Relaxed structures from a DFT study of CH3CNCH3 adsorbed on Cu(111)

They can include metastable forms and reference structures, such as a clean host or a free molecule. Learned potentials proposed many of the starting structures, and made any amorphous part.

A slab (C3Cu64H6N), relaxed in rev-vdW-DF2 with the first 32 atoms held:
74
Lattice="10.2041 0 0 -5.102 8.837 0 0 0 22.5" pbc="T T F"
Cu 1.276 0.736 6
Cu 3.826 0.736 6
Cu 6.378 0.736 6
Cu 8.929 0.736 6
Cu 0 2.946 6
Cu 2.551 2.946 6
Cu 5.102 2.946 6
Cu 7.653 2.946 6
Cu -1.276 5.155 6
Cu 1.275 5.155 6
Cu 3.826 5.155 6
Cu 6.378 5.155 6
Cu -2.551 7.364 6
Cu 0 7.364 6
Cu 2.551 7.364 6
Cu 5.102 7.364 6
Cu 0 0 8.083
Cu 2.551 0 8.083
Cu 5.102 0 8.083
Cu 7.653 0 8.083
Cu -1.276 2.209 8.083
Cu 1.275 2.209 8.083
Cu 3.826 2.209 8.083
Cu 6.378 2.209 8.083
Cu -2.551 4.418 8.083
Cu 0 4.418 8.083
Cu 2.551 4.418 8.083
Cu 5.102 4.418 8.083
Cu -3.827 6.628 8.083
Cu -1.276 6.628 8.083
Cu 1.276 6.628 8.083
Cu 3.826 6.628 8.083
Cu 2.516 1.495 10.147
Cu 5.072 1.494 10.149
Cu 7.628 1.488 10.141
Cu 3.793 3.704 10.146
Cu 6.346 3.704 10.141
Cu -0.028 5.904 10.145
Cu 5.073 5.908 10.144
Cu -3.857 8.112 10.14
Cu -1.309 8.122 10.142
Cu 1.249 8.115 10.145
Cu 3.805 8.111 10.131
Cu -0.032 1.508 10.17
Cu -1.293 3.705 10.173
Cu 1.227 3.708 10.184
Cu -2.561 5.899 10.173
Cu 2.504 5.902 10.169
Cu 1.254 0.723 12.2
Cu 8.871 0.717 12.193
Cu 3.786 0.766 12.216
Cu 6.333 0.764 12.214
Cu 7.574 2.947 12.172
Cu 2.536 2.962 12.191
Cu 5.06 2.974 12.219
Cu 3.8 5.178 12.209
Cu 6.348 5.176 12.211
Cu -2.589 7.388 12.218
Cu -0.043 7.438 12.178
Cu 2.534 7.411 12.195
Cu 5.072 7.375 12.213
Cu -0.065 2.857 12.277
Cu -1.295 5.211 12.266
Cu 1.254 5.257 12.278
C 0.274 4.938 13.969
N -0.188 3.717 14.054
H 0.726 6.818 14.926
H -1.056 2.129 15.106
C 0.349 5.822 15.183
C -0.676 3.138 15.305
H -1.487 3.751 15.734
H -0.644 5.93 15.654
H 1.025 5.374 15.934
H 0.141 3.077 16.043

A slab (C3Cu64H6N), relaxed in rev-vdW-DF2 with the first 32 atoms held:
74
Lattice="10.2041 0 0 -5.102 8.837 0 0 0 22.5" pbc="T T F"
Cu 1.276 0.736 6
Cu 3.826 0.736 6
Cu 6.378 0.736 6
Cu 8.929 0.736 6
Cu 0 2.946 6
Cu 2.551 2.946 6
Cu 5.102 2.946 6
Cu 7.653 2.946 6
Cu -1.276 5.155 6
Cu 1.275 5.155 6
Cu 3.826 5.155 6
Cu 6.378 5.155 6
Cu -2.551 7.364 6
Cu 0 7.364 6
Cu 2.551 7.364 6
Cu 5.102 7.364 6
Cu 0 0 8.083
Cu 2.551 0 8.083
Cu 5.102 0 8.083
Cu 7.653 0 8.083
Cu -1.276 2.209 8.083
Cu 1.275 2.209 8.083
Cu 3.826 2.209 8.083
Cu 6.378 2.209 8.083
Cu -2.551 4.418 8.083
Cu 0 4.418 8.083
Cu 2.551 4.418 8.083
Cu 5.102 4.418 8.083
Cu -3.827 6.628 8.083
Cu -1.276 6.628 8.083
Cu 1.276 6.628 8.083
Cu 3.826 6.628 8.083
Cu -0.029 1.489 10.144
Cu 2.517 1.489 10.141
Cu 5.076 1.487 10.141
Cu 7.633 1.485 10.131
Cu 1.24 3.7 10.146
Cu 3.794 3.698 10.149
Cu 6.352 3.698 10.146
Cu -2.575 5.909 10.146
Cu 2.515 5.91 10.147
Cu 5.068 5.909 10.142
Cu 3.802 8.12 10.14
Cu -1.308 3.717 10.168
Cu -0.046 5.92 10.184
Cu -3.837 8.105 10.173
Cu -1.304 8.104 10.173
Cu 1.229 8.111 10.17
Cu 1.244 0.751 12.211
Cu 3.786 0.803 12.173
Cu 6.366 0.795 12.193
Cu 8.904 0.756 12.213
Cu 7.605 2.936 12.194
Cu -0.032 2.955 12.208
Cu 2.506 2.967 12.219
Cu 5.057 2.97 12.214
Cu 1.255 5.159 12.191
Cu 3.782 5.175 12.216
Cu 6.294 5.155 12.179
Cu 2.553 7.388 12.2
Cu 5.064 7.385 12.218
Cu -1.372 5.12 12.277
Cu -2.607 7.354 12.265
Cu 0.043 7.465 12.276
C -1.564 6.11 13.976
N -0.755 7.135 14.056
H 7.274 4.748 14.94
H 0.143 8.713 15.097
C -2.274 5.589 15.194
C -0.499 7.849 15.307
H -2.881 6.382 15.665
H -1.439 8.199 15.764
H -1.537 5.247 15.942
H 0.013 7.187 16.025

A slab (C3Cu64H6N), relaxed in rev-vdW-DF2 with the first 32 atoms held:
74
Lattice="10.2041 0 0 -5.102 8.837 0 0 0 22.5" pbc="T T F"
Cu 1.276 0.736 6
Cu 3.826 0.736 6
Cu 6.378 0.736 6
Cu 8.929 0.736 6
Cu 0 2.946 6
Cu 2.551 2.946 6
Cu 5.102 2.946 6
Cu 7.653 2.946 6
Cu -1.276 5.155 6
Cu 1.275 5.155 6
Cu 3.826 5.155 6
Cu 6.378 5.155 6
Cu -2.551 7.364 6
Cu 0 7.364 6
Cu 2.551 7.364 6
Cu 5.102 7.364 6
Cu 0 0 8.083
Cu 2.551 0 8.083
Cu 5.102 0 8.083
Cu 7.653 0 8.083
Cu -1.276 2.209 8.083
Cu 1.275 2.209 8.083
Cu 3.826 2.209 8.083
Cu 6.378 2.209 8.083
Cu -2.551 4.418 8.083
Cu 0 4.418 8.083
Cu 2.551 4.418 8.083
Cu 5.102 4.418 8.083
Cu -3.827 6.628 8.083
Cu -1.276 6.628 8.083
Cu 1.276 6.628 8.083
Cu 3.826 6.628 8.083
Cu 2.519 1.499 10.133
Cu -1.306 3.693 10.148
Cu 1.243 3.7 10.141
Cu 3.793 3.702 10.14
Cu -0.03 5.907 10.143
Cu 2.52 5.918 10.147
Cu 5.07 5.908 10.145
Cu -3.86 8.121 10.145
Cu -1.306 8.119 10.143
Cu -0.049 1.486 10.162
Cu 5.09 1.48 10.174
Cu 7.618 1.474 10.188
Cu 6.35 3.692 10.15
Cu -2.583 5.908 10.15
Cu 1.248 8.134 10.172
Cu 3.796 8.136 10.156
Cu 1.266 0.76 12.192
Cu 3.748 0.759 12.194
Cu -0.019 2.992 12.2
Cu 2.51 2.976 12.209
Cu 5.044 2.995 12.194
Cu 7.629 2.995 12.194
Cu -1.315 5.176 12.216
Cu 1.241 5.182 12.211
Cu 3.789 5.178 12.214
Cu 6.339 5.173 12.216
Cu -2.591 7.379 12.215
Cu -0.065 7.358 12.188
Cu 2.525 7.359 12.192
Cu 5.085 7.368 12.197
Cu 6.247 0.756 12.3
Cu 8.958 0.761 12.29
N 6.944 0.667 14.147
C 8.242 0.688 14.099
H -0.061 0.725 15.117
H 5.124 0.561 15.176
C 9.074 0.667 15.35
C 6.195 0.613 15.404
H 3.784 8.573 15.914
H 6.389 1.514 16.011
H 8.806 1.511 16.01
H 1.379 8.565 15.995

A slab (C3Cu64H6N), relaxed in rev-vdW-DF2 with the first 32 atoms held:
74
Lattice="10.2041 0 0 -5.102 8.837 0 0 0 22.5" pbc="T T F"
Cu 1.276 0.736 6
Cu 3.826 0.736 6
Cu 6.378 0.736 6
Cu 8.929 0.736 6
Cu 0 2.946 6
Cu 2.551 2.946 6
Cu 5.102 2.946 6
Cu 7.653 2.946 6
Cu -1.276 5.155 6
Cu 1.275 5.155 6
Cu 3.826 5.155 6
Cu 6.378 5.155 6
Cu -2.551 7.364 6
Cu 0 7.364 6
Cu 2.551 7.364 6
Cu 5.102 7.364 6
Cu 0 0 8.083
Cu 2.551 0 8.083
Cu 5.102 0 8.083
Cu 7.653 0 8.083
Cu -1.276 2.209 8.083
Cu 1.275 2.209 8.083
Cu 3.826 2.209 8.083
Cu 6.378 2.209 8.083
Cu -2.551 4.418 8.083
Cu 0 4.418 8.083
Cu 2.551 4.418 8.083
Cu 5.102 4.418 8.083
Cu -3.827 6.628 8.083
Cu -1.276 6.628 8.083
Cu 1.276 6.628 8.083
Cu 3.826 6.628 8.083
Cu -0.045 1.49 10.131
Cu 2.518 1.486 10.139
Cu 5.075 1.491 10.145
Cu 7.618 1.492 10.14
Cu 1.239 3.696 10.14
Cu 6.352 3.704 10.149
Cu -0.034 5.908 10.137
Cu 2.526 5.914 10.141
Cu 5.079 5.913 10.146
Cu 3.789 8.126 10.137
Cu -1.312 3.724 10.172
Cu 3.798 3.701 10.151
Cu -2.565 5.924 10.193
Cu -3.842 8.109 10.171
Cu -1.308 8.102 10.178
Cu 1.224 8.109 10.172
Cu 1.206 0.802 12.191
Cu 3.796 0.8 12.174
Cu 6.334 0.753 12.209
Cu 8.874 0.762 12.213
Cu -0.033 2.948 12.197
Cu 2.52 2.968 12.214
Cu 5.071 2.97 12.22
Cu 7.612 2.96 12.207
Cu 1.29 5.156 12.168
Cu 3.799 5.177 12.218
Cu 6.326 5.162 12.19
Cu 2.516 7.387 12.212
Cu 5.021 7.392 12.198
Cu -1.253 5.138 12.289
Cu -0.007 7.347 12.261
Cu -2.68 7.469 12.289
C -0.99 6.202 13.956
N -1.878 7.16 14.066
H 0.507 4.957 14.887
C -0.221 5.729 15.16
H -2.935 8.592 15.166
C -2.158 7.838 15.332
H 0.313 6.568 15.64
H -1.252 8.334 15.721
H -0.915 5.306 15.909
H -2.508 7.115 16.088

A slab (C3Cu64H6N), relaxed in rev-vdW-DF2 with the first 32 atoms held:
74
Lattice="10.2041 0 0 -5.102 8.837 0 0 0 22.5" pbc="T T F"
Cu 1.276 0.736 6
Cu 3.826 0.736 6
Cu 6.378 0.736 6
Cu 8.929 0.736 6
Cu 0 2.946 6
Cu 2.551 2.946 6
Cu 5.102 2.946 6
Cu 7.653 2.946 6
Cu -1.276 5.155 6
Cu 1.275 5.155 6
Cu 3.826 5.155 6
Cu 6.378 5.155 6
Cu -2.551 7.364 6
Cu 0 7.364 6
Cu 2.551 7.364 6
Cu 5.102 7.364 6
Cu 0 0 8.083
Cu 2.551 0 8.083
Cu 5.102 0 8.083
Cu 7.653 0 8.083
Cu -1.276 2.209 8.083
Cu 1.275 2.209 8.083
Cu 3.826 2.209 8.083
Cu 6.378 2.209 8.083
Cu -2.551 4.418 8.083
Cu 0 4.418 8.083
Cu 2.551 4.418 8.083
Cu 5.102 4.418 8.083
Cu -3.827 6.628 8.083
Cu -1.276 6.628 8.083
Cu 1.276 6.628 8.083
Cu 3.826 6.628 8.083
Cu -0.034 1.495 10.147
Cu 5.072 1.492 10.149
Cu 7.623 1.495 10.149
Cu 6.346 3.7 10.146
Cu -2.577 5.903 10.142
Cu 5.075 5.905 10.134
Cu -3.856 8.117 10.138
Cu -1.31 8.119 10.14
Cu 1.245 8.123 10.148
Cu 3.802 8.115 10.137
Cu 2.515 1.503 10.152
Cu -1.281 3.687 10.175
Cu 1.239 3.712 10.174
Cu 3.772 3.692 10.171
Cu -0.013 5.902 10.172
Cu 2.511 5.909 10.161
Cu 1.242 0.706 12.18
Cu 8.872 0.738 12.194
Cu 3.788 0.761 12.214
Cu 6.331 0.771 12.22
Cu 5.056 2.967 12.213
Cu 7.606 2.963 12.211
Cu -1.334 5.182 12.193
Cu 3.828 5.194 12.176
Cu 6.344 5.171 12.214
Cu -2.586 7.378 12.207
Cu -0.051 7.425 12.202
Cu 2.529 7.429 12.195
Cu 5.069 7.38 12.206
Cu -0.046 2.892 12.286
Cu 2.491 2.935 12.265
Cu 1.268 5.279 12.271
C 0.932 3.227 13.978
N 1.362 4.459 14.067
H 0.532 1.333 14.93
H 2.155 6.079 15.128
C 0.876 2.34 15.191
C 1.827 5.051 15.321
H 1.869 2.262 15.668
H 2.671 4.477 15.738
H 0.181 2.765 15.937
H 1.014 5.064 16.065
